Orthorhombic MgNiPBr from first principles

MgNiPBr was modelled from MgVPBr (Pmm2; itself a randomly generated crystal) by replacing V by Ni.

We optimised the atoms and lattice with plane-wave PBEsol in VASP, keeping the symmetry. For comparison we relaxed it with the machine-learned potential MACE-MPA-0.

Computing times, on virtual CPUs of a shared server
Method | k-points | One run
PBEsol (VASP) | 10×9×7 | 87 s on 1 CPU
MACE-MPA-0 | n/a | under 1 s on 1 CPU
One run is the wall time to compute the 4-atom cell from scratch, at fixed geometry with those k-points, plus any analysis of its bands, orbitals and charges, which differs between methods.

A machine-learned potential finds that this structure, once disturbed, distorts and gains at least 301 meV per atom. The density of states is a broadened average over interpolated bands, and can be 20% or more from the value at the Fermi level itself. The properties listed below are for a state with no moment on Ni. The formation energy's elemental references include the Br2 molecule and orthorhombic P. The Fermi velocity is from interpolated bands, which at times puts it 10 to 20% too low.

data_MgNiPBr
_symmetry_space_group_name_H-M 'Pmm2'
_symmetry_Int_Tables_number 25
_cell_length_a 3.525
_cell_length_b 4.034
_cell_length_c 6.041
_cell_angle_alpha 90
_cell_angle_beta 90
_cell_angle_gamma 90
loop_
_atom_site_label
_atom_site_fract_x
_atom_site_fract_y
_atom_site_fract_z
Mg1 0 0 0.4684
P1 0 0.5 0.7096
Ni1 0.5 0.5 0.9078
Br1 0.5 0 0.1504

Formation energy (eV/atom): PBEsol gives −0.367, MACE-MPA-0 gives −0.458
Volume per atom (Å³): PBEsol gives 21.48, MACE-MPA-0 gives 22.65
Density of states at E_F (states/eV per atom): PBEsol gives 0.69
Mean Fermi velocity (10⁵ m/s): PBEsol gives 3.2

It has no band gap in PBEsol, and the states at the Fermi level are mainly Ni d.

At 0 K, MACE-MPA-0 finds it unstable against strain.